Relaxed structures: R-3m PtCoO2(0001) on Pm-3m Ti3InN(111)

13 cells of PtCoO2(0001) on 3 of Ti3InN(111), with [7-5-20] along [1-21]; the film is strained by +0.8% and +0.8% in the plane and −0.1% along its normal. The learned potential PET-MAD placed the film on the substrate, for up to three pairs of terminations. DFT then relaxed up to 6 Å on each side of the interface, with the rest of the substrate held and the rest of the film rigid, and the same atoms of each slab alone.

The interface (26 Co, 15 In, 15 N, 52 O, 26 Pt and 45 Ti atoms), relaxed in r2SCAN+rVV10:
179
Lattice="0 10.2353 0 -8.864 -5.1177 0 0 0 35.84" pbc="T T F"
N -8.862 -5.112 6.693
N -5.907 0.005 6.693
N -2.952 5.123 6.693
Ti -7.363 -4.247 7.474
Ti -5.908 -1.728 7.469
Ti -7.411 0.872 7.471
Ti -4.408 0.871 7.474
Ti -1.502 0.872 7.471
Ti -8.863 3.39 7.469
Ti -2.954 3.39 7.469
Ti -4.456 5.99 7.471
Ti -1.454 5.989 7.474
In -8.861 -1.699 7.578
In -2.952 -1.699 7.578
In -5.907 3.419 7.578
N -5.908 -3.406 8.754
N -8.863 1.711 8.754
N -2.953 1.711 8.754
In -8.86 -5.11 10.01
Ti -7.386 -2.553 9.974
Ti -4.428 -2.554 9.964
Ti -8.859 0.003 9.97
In -5.905 0.008 10.01
Ti -2.95 0.003 9.97
Ti -7.383 2.563 9.964
Ti -4.432 2.565 9.974
Ti -1.474 2.564 9.964
Ti -5.905 5.12 9.97
In -2.951 5.125 10.01
Ti -1.477 7.682 9.974
N -2.955 -1.704 11.166
N -5.909 3.414 11.166
N 0 3.414 11.166
In -5.909 -3.412 12.374
Ti -7.387 -0.853 12.374
Ti -4.432 -0.853 12.374
Ti -1.477 -0.853 12.374
Ti -5.909 1.706 12.374
In -2.955 1.706 12.374
Ti 0 1.706 12.374
Ti -7.387 4.265 12.374
Ti -4.432 4.265 12.374
Ti -1.477 4.265 12.374
Ti -2.955 6.824 12.374
In 0 6.824 12.374
N -5.915 -0.015 13.599
N -8.852 5.118 13.598
N -2.966 5.13 13.598
Ti -7.427 0.869 14.724
Ti -8.859 3.358 14.72
Ti -1.435 5.986 14.724
Ti -5.973 -1.741 14.786
In -2.973 -1.697 14.845
Ti -1.49 0.819 14.762
Ti -4.447 0.873 14.757
In -5.886 3.42 14.84
Ti -2.918 3.411 14.75
In -0.001 3.384 14.848
Ti -7.326 5.923 14.784
Ti -4.427 6.039 14.791
N -8.862 1.698 16.025
N -2.954 1.707 15.96
N -5.915 -3.412 16.075
In -6.024 0.044 17.072
In -8.844 4.984 17.074
In -2.856 5.204 17.072
Ti -3.063 0.064 17.229
Ti -1.498 2.441 17.243
Ti -7.37 2.513 17.197
Ti -4.317 2.626 17.222
Ti -0.036 5.129 17.219
Ti -1.436 7.7 17.207
Ti -7.495 -2.802 17.27
Ti -4.591 -2.364 17.272
Ti -5.659 5.158 17.268
Pt -2.217 -1.146 19.278
Pt -4.778 -0.38 19.314
Pt -7.628 0.585 19.288
Pt -0.28 1.147 19.313
Pt -2.987 1.697 19.285
Pt -5.787 2.521 19.281
Pt -8.498 3.289 19.283
Pt -0.842 3.755 19.283
Pt -3.795 4.311 19.321
Pt -1.527 6.33 19.29
Pt -6.803 -2.103 19.372
Pt -6.617 5.383 19.37
Pt -4.3 6.911 19.369
O -7.042 -2.228 21.511
O -2.269 -1.063 21.47
O -4.983 -0.274 21.468
O -7.714 0.516 21.463
O -0.238 0.928 21.468
O -2.955 1.699 21.468
O -5.684 2.488 21.472
O -8.412 3.279 21.462
O -0.906 3.667 21.472
O -3.643 4.44 21.47
O -6.376 5.239 21.511
O -1.59 6.413 21.464
O -4.309 7.197 21.509
Co -8.64 -2.628 22.435
Co -3.856 -1.452 22.431
Co -6.586 -0.661 22.434
Co -1.821 0.517 22.42
Co -4.542 1.305 22.419
Co -7.273 2.094 22.42
Co -2.5 3.27 22.422
Co -5.229 4.054 22.434
Co -7.961 4.847 22.431
Co -0.449 5.239 22.42
Co -3.177 6.023 22.433
Co -1.135 7.993 22.419
Co -5.909 6.814 22.451
O -7.508 -3.816 23.394
O -5.448 -1.84 23.394
O -8.18 -1.051 23.389
O -3.406 0.124 23.384
O -6.131 0.918 23.382
O -8.862 1.696 23.381
O -1.368 2.092 23.384
O -4.09 2.874 23.384
O -6.824 3.664 23.389
O -2.037 4.842 23.384
O -4.767 5.628 23.394
O -2.72 7.599 23.388
O -0.69 9.569 23.383
Pt -7.496 -3.814 25.387
Pt -5.45 -1.846 25.387
Pt -8.178 -1.059 25.387
Pt -3.405 0.122 25.387
Pt -6.132 0.91 25.387
Pt -8.859 1.697 25.387
Pt -1.359 2.091 25.387
Pt -4.087 2.878 25.387
Pt -6.814 3.665 25.387
Pt -2.041 4.846 25.387
Pt -4.768 5.634 25.387
Pt -2.723 7.602 25.387
Pt -0.677 9.57 25.387
O -7.489 -3.816 27.358
O -5.444 -1.847 27.358
O -8.171 -1.06 27.358
O -3.398 0.121 27.358
O -6.126 0.908 27.358
O -8.853 1.696 27.358
O -1.353 2.089 27.358
O -4.08 2.877 27.358
O -6.808 3.664 27.358
O -2.035 4.845 27.358
O -4.762 5.632 27.358
O -2.716 7.601 27.358
O -0.671 9.569 27.358
Co -7.036 -2.242 28.346
Co -2.263 -1.061 28.346
Co -4.991 -0.274 28.346
Co -7.718 0.514 28.346
Co -0.218 0.907 28.346
Co -2.945 1.695 28.346
Co -5.673 2.482 28.346
Co -8.4 3.269 28.346
Co -0.9 3.663 28.346
Co -3.627 4.45 28.346
Co -6.355 5.238 28.346
Co -1.582 6.419 28.346
Co -4.309 7.206 28.346
O -8.627 -2.637 29.207
O -3.855 -1.456 29.207
O -6.582 -0.668 29.207
O -1.809 0.513 29.207
O -4.536 1.3 29.207
O -7.264 2.087 29.207
O -2.491 3.268 29.207
O -5.218 4.056 29.207
O -7.946 4.843 29.207
O -0.445 5.237 29.207
O -3.173 6.024 29.207
O -5.9 6.811 29.207
O -1.127 7.992 29.207

The strained slab of R-3m PtCoO2(0001) alone (26 Co, 52 O and 26 Pt atoms), relaxed in r2SCAN+rVV10:
104
Lattice="0 10.2353 0 -8.864 -5.1177 0 0 0 23.04" pbc="T T F"
Pt -7.064 -2.24 6.648
Pt -2.291 -1.059 6.648
Pt -5.018 -0.272 6.648
Pt -7.746 0.516 6.648
Pt -0.245 0.909 6.648
Pt -2.973 1.697 6.648
Pt -5.7 2.484 6.648
Pt -8.428 3.271 6.648
Pt -0.927 3.665 6.648
Pt -3.655 4.452 6.648
Pt -6.382 5.24 6.648
Pt -1.609 6.421 6.648
Pt -4.337 7.208 6.648
O -7.051 -2.241 8.681
O -2.278 -1.06 8.681
O -5.005 -0.273 8.681
O -7.733 0.515 8.681
O -0.232 0.908 8.681
O -2.96 1.696 8.681
O -5.687 2.483 8.681
O -8.415 3.27 8.681
O -0.914 3.664 8.681
O -3.642 4.451 8.681
O -6.369 5.239 8.681
O -1.596 6.42 8.681
O -4.323 7.207 8.681
Co -8.642 -2.635 9.636
Co -3.869 -1.454 9.636
Co -6.596 -0.666 9.636
Co -1.823 0.515 9.636
Co -4.551 1.302 9.636
Co -7.278 2.089 9.636
Co -2.505 3.27 9.636
Co -5.232 4.058 9.636
Co -7.96 4.845 9.636
Co -0.459 5.239 9.636
Co -3.187 6.026 9.636
Co -5.914 6.813 9.636
Co -1.141 7.994 9.636
O -7.505 -3.816 10.598
O -5.459 -1.847 10.598
O -8.187 -1.06 10.598
O -3.414 0.121 10.598
O -6.141 0.908 10.598
O -1.368 2.089 10.598
O -4.095 2.877 10.598
O -6.823 3.664 10.598
O -2.05 4.845 10.598
O -4.777 5.632 10.598
O -0.004 6.813 10.598
O -2.732 7.601 10.598
O -0.686 9.569 10.598
Pt -7.505 -3.819 12.601
Pt -5.459 -1.851 12.601
Pt -8.187 -1.063 12.601
Pt -3.414 0.118 12.601
Pt -6.141 0.905 12.601
Pt -1.368 2.086 12.601
Pt -4.096 2.873 12.601
Pt -6.823 3.66 12.601
Pt -2.05 4.842 12.601
Pt -4.777 5.629 12.601
Pt -0.004 6.81 12.601
Pt -2.732 7.597 12.601
Pt -0.686 9.566 12.601
O -7.498 -3.82 14.571
O -5.453 -1.852 14.571
O -8.18 -1.065 14.571
O -3.407 0.116 14.571
O -6.135 0.904 14.571
O -8.862 1.691 14.571
O -1.362 2.085 14.571
O -4.089 2.872 14.571
O -6.816 3.659 14.571
O -2.044 4.84 14.571
O -4.771 5.628 14.571
O -2.725 7.596 14.571
O -0.68 9.564 14.571
Co -7.045 -2.247 15.559
Co -2.272 -1.066 15.559
Co -5 -0.278 15.559
Co -7.727 0.509 15.559
Co -0.227 0.903 15.559
Co -2.954 1.69 15.559
Co -5.682 2.477 15.559
Co -8.409 3.265 15.559
Co -0.909 3.658 15.559
Co -3.636 4.446 15.559
Co -6.364 5.233 15.559
Co -1.591 6.414 15.559
Co -4.318 7.201 15.559
O -8.636 -2.641 16.42
O -3.864 -1.46 16.42
O -6.591 -0.673 16.42
O -1.818 0.508 16.42
O -4.545 1.295 16.42
O -7.273 2.083 16.42
O -2.5 3.264 16.42
O -5.227 4.051 16.42
O -7.955 4.838 16.42
O -0.454 5.232 16.42
O -3.182 6.019 16.42
O -5.909 6.807 16.42
O -1.136 7.988 16.42

The interface (26 Co, 15 In, 15 N, 52 O, 26 Pt and 45 Ti atoms), relaxed in r2SCAN+rVV10:
179
Lattice="0 10.2353 0 -8.864 -5.1177 0 0 0 35.84" pbc="T T F"
In -5.892 -3.4 6.889
In -8.847 1.718 6.889
In -2.938 1.718 6.889
Ti -8.849 -3.458 7.311
Ti -7.327 -0.822 7.303
Ti -4.466 -0.813 7.32
Ti -5.894 1.66 7.311
Ti -7.421 4.305 7.32
Ti -4.372 4.296 7.303
Ti -1.512 4.305 7.32
Ti -2.94 6.777 7.311
Ti -1.418 9.413 7.303
N -5.913 0.007 8.522
N -0.004 0.007 8.522
N -2.959 5.125 8.522
Ti -7.356 -4.241 9.613
Ti -5.904 -1.737 9.617
Ti -7.417 0.878 9.621
Ti -4.402 0.877 9.613
Ti -1.508 0.878 9.621
Ti -8.859 3.38 9.617
Ti -2.95 3.38 9.617
Ti -4.462 5.996 9.621
Ti -1.447 5.994 9.613
In -8.858 -1.697 9.677
In -2.948 -1.697 9.677
In -5.903 3.42 9.677
N -5.91 -3.41 10.862
N -2.955 1.708 10.862
N 0 6.825 10.862
Ti -7.387 -2.559 12.035
Ti -4.432 -2.559 12.035
In -5.909 0 12.035
Ti -2.955 0 12.035
In 0 0 12.035
Ti -7.387 2.559 12.035
Ti -4.432 2.559 12.035
Ti -1.477 2.559 12.035
Ti -5.909 5.118 12.035
In -2.955 5.118 12.035
Ti 0 5.118 12.035
Ti -1.477 7.676 12.035
N -5.926 3.43 13.261
N -0.011 3.391 13.261
N -2.933 8.533 13.262
Ti -4.416 4.303 14.443
Ti -1.518 4.252 14.446
Ti -2.924 6.788 14.442
In -5.923 -3.398 14.459
Ti -4.43 -0.911 14.481
Ti -7.432 -0.824 14.472
In -8.842 1.71 14.459
Ti -5.856 1.732 14.475
In -2.959 1.683 14.46
Ti -0.067 1.662 14.512
Ti -7.388 4.343 14.516
Ti -1.409 9.341 14.517
N -5.908 -0.001 15.649
N -2.951 5.113 15.682
N -0.004 0.002 15.83
In -0.141 3.424 16.786
In -5.818 3.525 16.789
In -2.899 8.392 16.788
Ti -6.145 -1.542 16.993
Ti -4.454 0.573 16.991
Ti -7.123 0.977 16.996
Ti -3.013 3.515 16.978
Ti -1.536 5.86 16.976
Ti -4.302 5.967 16.976
Ti -7.603 -4.099 17.112
Ti -1.509 0.554 17.147
Ti -8.598 3.521 17.119
N -5.865 -3.343 17.314
N -8.823 1.641 17.309
N -3.021 1.698 17.312
Pt -7.857 -1.797 19.132
Pt -3.351 -0.788 19.135
Pt -5.905 0.005 19.112
Pt -6.491 2.595 19.136
Pt -1.702 4.088 19.095
Pt -4.429 4.553 19.095
Pt -2.695 6.699 19.096
Pt -8.729 1.062 19.247
Pt -0.723 1.364 19.224
Pt -3.589 1.898 19.245
Pt -7.289 5.088 19.215
Pt -0.779 8.91 19.22
Pt -5.416 -2.961 19.25
O -5.231 -2.766 21.265
O -7.945 -1.95 21.291
O -3.191 -0.791 21.29
O -5.904 0.003 21.275
O -8.638 0.808 21.264
O -1.114 1.199 21.328
O -3.842 1.964 21.263
O -6.574 2.746 21.292
O -1.792 3.943 21.277
O -4.541 4.707 21.276
O -7.259 5.492 21.329
O -2.508 6.707 21.276
O -0.468 8.667 21.331
Co -6.814 -3.147 22.246
Co -4.769 -1.177 22.236
Co -7.492 -0.39 22.235
Co -2.72 0.786 22.245
Co -5.449 1.573 22.236
Co -8.175 2.366 22.248
Co -3.393 3.547 22.231
Co -1.365 5.519 22.232
Co -4.086 6.29 22.232
Co -0.672 2.769 22.256
Co -6.12 4.322 22.254
Co -8.857 5.119 22.273
Co -2.052 8.266 22.255
O -8.394 -3.533 23.21
O -6.362 -1.568 23.196
O -1.595 -0.39 23.209
O -4.314 0.389 23.196
O -7.033 1.184 23.197
O -2.266 2.366 23.201
O -4.977 3.14 23.198
O -7.716 3.928 23.21
O -0.22 4.351 23.198
O -2.948 5.118 23.194
O -5.673 5.904 23.201
O -0.907 7.086 23.202
O -3.647 7.867 23.198
Pt -8.4 -3.542 25.202
Pt -6.354 -1.573 25.202
Pt -1.581 -0.393 25.202
Pt -4.309 0.395 25.202
Pt -7.036 1.182 25.202
Pt -2.263 2.363 25.202
Pt -4.99 3.15 25.202
Pt -7.718 3.938 25.202
Pt -0.217 4.331 25.202
Pt -2.945 5.119 25.202
Pt -5.672 5.906 25.202
Pt -0.899 7.087 25.202
Pt -3.627 7.874 25.202
O -8.393 -3.543 27.173
O -6.348 -1.575 27.173
O -1.575 -0.394 27.173
O -4.302 0.394 27.173
O -7.03 1.181 27.173
O -2.257 2.362 27.173
O -4.984 3.149 27.173
O -7.712 3.937 27.173
O -0.211 4.33 27.173
O -2.938 5.118 27.173
O -5.666 5.905 27.173
O -0.893 7.086 27.173
O -3.62 7.873 27.173
Co -5.213 -2.757 28.161
Co -7.94 -1.969 28.161
Co -3.167 -0.788 28.161
Co -5.895 -0.001 28.161
Co -8.622 0.786 28.161
Co -1.122 1.18 28.161
Co -3.849 1.967 28.161
Co -6.577 2.755 28.161
Co -1.804 3.936 28.161
Co -4.531 4.723 28.161
Co -7.258 5.51 28.161
Co -2.486 6.691 28.161
Co -0.44 8.66 28.161
O -6.804 -3.151 29.022
O -4.758 -1.183 29.022
O -7.486 -0.396 29.022
O -2.713 0.785 29.022
O -5.44 1.573 29.022
O -8.168 2.36 29.022
O -0.667 2.754 29.022
O -3.395 3.541 29.022
O -6.122 4.328 29.022
O -8.85 5.116 29.022
O -1.349 5.509 29.022
O -4.077 6.297 29.022
O -2.031 8.265 29.022
